Relaxed crystal structures

Li2FeO3 (Fdd2), relaxed in r2SCAN:
{"group": "Fdd2", "cell": {"a": 5.721, "b": 8.171, "c": 17.146}, "sites": [["Fe", "8a", 0, 0, 0.4165], ["Fe", "8a", 0, 0, 0.584], ["Li", "8a", 0, 0, 0.0836], ["Li", "8a", 0, 0, 0.9217], ["Li", "8a", 0, 0, 0.2479], ["Li", "8a", 0, 0, 0.7504], ["O", "16b", 0.2246, -0.0023, 0.4968], ["O", "16b", 0.9958, 0.2276, 0.4137], ["O", "16b", 0.0154, 0.2436, 0.5924]]}

Li2BiFe3O8 (P4332), relaxed in r2SCAN+U:
{"group": "P4_332", "cell": {"a": 8.607}, "sites": [["Li", "8c", 0.0002, 0.0002, 0.0002], ["Bi", "4b", 0.625, 0.625, 0.625], ["Fe", "12d", 0.125, 0.3883, 0.8617], ["O", "8c", 0.3835, 0.3835, 0.3835], ["O", "24e", 0.1077, 0.1196, 0.3881]]}

Li2FeO3 (P-1), relaxed in r2SCAN+U:
{"group": "P-1", "cell": {"a": 5.185, "b": 4.925, "c": 4.97, "alpha": 100.55, "beta": 96.51, "gamma": 121.73}, "sites": [["Fe", "2i", 0.8292, 0.1598, -0.0002], ["Li", "1e", 0.5, 0.5, 0], ["Li", "1b", 0, 0, 0.5], ["Li", "2i", 0.3479, 0.6656, 0.4975], ["O", "2i", 0.2374, 0.2193, 0.2329], ["O", "2i", 0.943, 0.577, 0.2265], ["O", "2i", 0.5955, 0.9379, 0.2287]]}
